Relaxed surfaces of Ba8Ni3Ta4O24 (R-3m)

Miller indices refer to the conventional cell with roughly a = 5.7 Å, c = 58.1 Å. A slab's termination, or an adsorbate's site, needn't be the most stable one. Unless it was free, the lattice is the bulk crystal's, which may come from another functional.

A (0001) slab (8 Ba, 3 Ni, 24 O and 4 Ta atoms), relaxed in r2SCAN:
39
Lattice="5.7904 0 0 -2.8952 5.0147 0 0 0 33.4183" pbc="T T F"
Ba 0 0 8.118
O -1.416 2.525 8.458
O 1.416 2.525 8.458
O 0 4.978 8.458
Ta 0 3.343 9.308
Ba 2.895 1.672 10.51
O 0 1.665 10.762
O -1.453 4.182 10.762
O 1.453 4.182 10.762
Ta 0 0 11.735
O 1.283 0.741 13.164
O 4.508 0.741 13.164
O 2.895 3.533 13.164
Ba 0 3.343 13.32
Ni 0 0 14.322
Ba 2.895 1.672 15.447
O 0 1.441 15.518
O -1.648 4.294 15.518
O 1.648 4.294 15.518
Ni 0 0 16.709
O 1.248 0.72 17.9
O 4.543 0.72 17.9
O 2.895 3.574 17.9
Ba 0 3.343 17.971
Ni 0 0 19.096
Ba 2.895 1.672 20.099
O 0 1.481 20.254
O -1.612 4.274 20.254
O 1.612 4.274 20.254
Ta 0 0 21.683
O 1.442 0.832 22.657
O 4.349 0.832 22.657
O 2.895 3.35 22.657
Ba 0 3.343 22.908
Ta 2.895 1.672 24.11
O 2.895 0.036 24.96
O 1.479 2.489 24.96
O 4.311 2.489 24.96
Ba 0 0 25.301

A (0001) slab with OH added as an adsorbate (8 Ba, 1 H, 3 Ni, 25 O and 4 Ta atoms, net moment 1 μB), relaxed in r2SCAN with the first 30 atoms held:
41
Lattice="5.7904 0 0 -2.8952 5.0147 0 0 0 33.4183" pbc="T T F"
Ba 0 0 6.868
O -1.416 2.525 7.208
O 1.416 2.525 7.208
O 0 4.978 7.208
Ta 0 3.343 8.058
Ba 2.895 1.672 9.26
O 0 1.665 9.512
O -1.453 4.182 9.512
O 1.453 4.182 9.512
Ta 0 0 10.485
O 1.283 0.741 11.914
O 4.508 0.741 11.914
O 2.895 3.533 11.914
Ba 0 3.343 12.07
Ni 0 0 13.072
Ba 2.895 1.672 14.197
O 0 1.441 14.268
O -1.648 4.294 14.268
O 1.648 4.294 14.268
Ni 0 0 15.459
O 1.248 0.72 16.65
O 4.543 0.72 16.65
O 2.895 3.574 16.65
Ba 0 3.343 16.721
Ni 0 0 17.846
Ba 2.895 1.672 18.849
O 0 1.481 19.004
O -1.612 4.274 19.004
O 1.612 4.274 19.004
Ta 0 0 20.433
O 1.498 0.774 21.358
O 4.368 0.913 21.386
O 2.825 3.338 21.372
Ba -0.007 3.345 21.589
Ta 2.924 1.654 22.813
O 1.325 2.261 23.586
O 3.101 0.037 23.687
O 4.159 2.678 23.71
Ba 2.902 5.002 24.329
H 0.465 3.513 25.054
O 1.173 3.153 25.622

A (0001) slab with OH added as an adsorbate (8 Ba, 1 H, 3 Ni, 25 O and 4 Ta atoms, net moment 1 μB), relaxed in r2SCAN with the first 30 atoms held:
41
Lattice="5.7904 0 0 -2.8952 5.0147 0 0 0 33.4183" pbc="T T F"
Ba 0 0 6.868
O -1.416 2.525 7.208
O 1.416 2.525 7.208
O 0 4.978 7.208
Ta 0 3.343 8.058
Ba 2.895 1.672 9.26
O 0 1.665 9.512
O -1.453 4.182 9.512
O 1.453 4.182 9.512
Ta 0 0 10.485
O 1.283 0.741 11.914
O 4.508 0.741 11.914
O 2.895 3.533 11.914
Ba 0 3.343 12.07
Ni 0 0 13.072
Ba 2.895 1.672 14.197
O 0 1.441 14.268
O -1.648 4.294 14.268
O 1.648 4.294 14.268
Ni 0 0 15.459
O 1.248 0.72 16.65
O 4.543 0.72 16.65
O 2.895 3.574 16.65
Ba 0 3.343 16.721
Ni 0 0 17.846
Ba 2.895 1.672 18.849
O 0 1.481 19.004
O -1.612 4.274 19.004
O 1.612 4.274 19.004
Ta 0 0 20.433
O 2.978 3.323 21.347
O 4.289 0.771 21.351
O 1.42 0.912 21.352
Ba 0.002 3.345 21.676
Ta 2.899 1.684 22.816
O 2.62 0.065 23.673
O 4.427 2.25 23.677
O 1.63 2.72 23.668
Ba 0.019 0.005 24.395
O -0.055 0.144 27.007
H -0.259 0.815 27.67

A (0001) slab (8 Ba, 3 Ni, 24 O and 4 Ta atoms), relaxed in r2SCAN with the first 30 atoms held:
39
Lattice="5.7904 0 0 -2.8952 5.0147 0 0 0 33.4183" pbc="T T F"
Ba 0 0 6.868
O -1.416 2.525 7.208
O 1.416 2.525 7.208
O 0 4.978 7.208
Ta 0 3.343 8.058
Ba 2.895 1.672 9.26
O 0 1.665 9.512
O -1.453 4.182 9.512
O 1.453 4.182 9.512
Ta 0 0 10.485
O 1.283 0.741 11.914
O 4.508 0.741 11.914
O 2.895 3.533 11.914
Ba 0 3.343 12.07
Ni 0 0 13.072
Ba 2.895 1.672 14.197
O 0 1.441 14.268
O -1.648 4.294 14.268
O 1.648 4.294 14.268
Ni 0 0 15.459
O 1.248 0.72 16.65
O 4.543 0.72 16.65
O 2.895 3.574 16.65
Ba 0 3.343 16.721
Ni 0 0 17.846
Ba 2.895 1.672 18.849
O 0 1.481 19.004
O -1.612 4.274 19.004
O 1.612 4.274 19.004
Ta 0 0 20.433
O 1.488 0.755 21.401
O 4.388 0.912 21.397
O 2.805 3.343 21.394
Ba 0.001 3.343 21.65
Ta 2.898 1.673 22.85
O 3.153 0.055 23.702
O 1.368 2.264 23.701
O 4.174 2.705 23.698
Ba 0.003 0.002 24.087
